Relaxed point defects in YNi4As2 (P42/mnm)

Each is one defect in a periodic cell, named by the atoms that it adds and removes. Nearby atoms may have rearranged, and its site needn't be the most stable one. Unless it was free, the lattice is the bulk crystal's, which may come from another functional.

One interstitial C atom (As16CNi32Y8), relaxed in r2SCAN with the lattice free:
57
Lattice="-7.2858 -7.2151 0 -7.2903 7.2195 0 -0.0022 7.2173 -7.4828" pbc="T T T"
Y -7.282 0.073 -7.472
C -6.774 2.597 -7.472
Ni -8.554 3.012 -7.472
Ni -6.022 4.262 -7.472
As -9.34 5.26 -7.472
Ni -4.255 6.112 -7.472
Ni -11.554 6.159 -7.472
Y -7.227 7.224 -7.472
Ni -10.061 8.217 -7.472
Ni -3.011 8.334 -7.472
As -12.188 9.046 -7.472
As -5.217 9.274 -7.472
Ni -8.371 10.211 -7.472
Ni -6.147 11.482 -7.472
As -9.309 12.411 -7.472
Ni -6.699 2.487 -5.613
Y -10.923 3.65 -5.6
Y -3.599 3.611 -5.589
Ni -7.87 4.77 -5.6
As -12.979 5.652 -5.604
As -5.646 5.666 -5.579
Ni -9.764 6.592 -5.569
Ni -2.519 6.567 -5.602
Ni -4.726 7.865 -5.607
As -8.814 8.819 -5.582
Ni -6.623 9.736 -5.608
Ni -7.9 11.957 -5.603
As -8.959 1.556 -5.549
Ni -12.054 7.84 -5.546
Ni -3.011 1.116 -3.771
Y -7.264 0.012 -3.732
Ni -10.299 1.118 -3.691
As -12.513 2.052 -3.742
As -5.225 2.05 -3.72
Ni -8.406 3.009 -3.731
Ni -1.118 3.007 -3.731
Ni -13.43 4.248 -3.732
Ni -6.142 4.245 -3.73
As -9.304 5.199 -3.734
As -2.016 5.196 -3.728
Ni -11.531 6.1 -3.737
Ni -4.243 6.098 -3.725
Y -7.266 7.229 -3.73
Ni -7.868 -2.447 -1.862
As -5.644 -1.551 -1.883
Ni -2.517 -0.65 -1.859
Ni -9.762 -0.625 -1.893
Ni -12.052 0.622 -1.916
Ni -4.724 0.648 -1.855
As -8.812 1.602 -1.88
As -1.671 1.554 -1.913
Ni -6.621 2.519 -1.854
Y -10.887 3.613 -1.873
Y -3.635 3.648 -1.862
Ni -7.898 4.74 -1.859
As -5.691 5.65 -1.858
Ni -6.696 -4.731 -1.849
